Relaxed crystal structures

ScAsTe (Pnma), relaxed in optB86b-vdW:
{"group": "Pnma", "cell": {"a": 7.203, "b": 3.917, "c": 9.406}, "sites": [["Sc", "4c", 0.2379, 0.25, 0.1586], ["As", "4c", 0.1042, 0.25, 0.4583], ["Te", "4c", 0.0781, 0.25, 0.8511]]}

ScAsTe (P4/nmm), relaxed in optB86b-vdW:
{"group": "P4/nmm", "origin": 2, "cell": {"a": 3.915, "c": 8.583}, "sites": [["Sc", "2c", 0.25, 0.25, 0.2499], ["As", "2a", 0.75, 0.25, 0], ["Te", "2c", 0.25, 0.25, 0.6289]]}

Sn2As2Te5 (P-3m1), relaxed in optB86b-vdW:
{"group": "P-3m1", "cell": {"a": 4.262, "c": 16.92}, "sites": [["Sn", "2d", "1/3", "2/3", 0.1162], ["As", "2c", 0, 0, 0.3362], ["Te", "1a", 0, 0, 0], ["Te", "2d", "1/3", "2/3", 0.4241], ["Te", "2d", "1/3", "2/3", 0.7703]]}

DyAsTe (Pnma), relaxed in optB86b-vdW:
{"group": "Pnma", "cell": {"a": 7.481, "b": 4.041, "c": 9.845}, "sites": [["Dy", "4c", 0.2325, 0.25, 0.1587], ["As", "4c", 0.0988, 0.25, 0.4603], ["Te", "4c", 0.0847, 0.25, 0.8522]]}
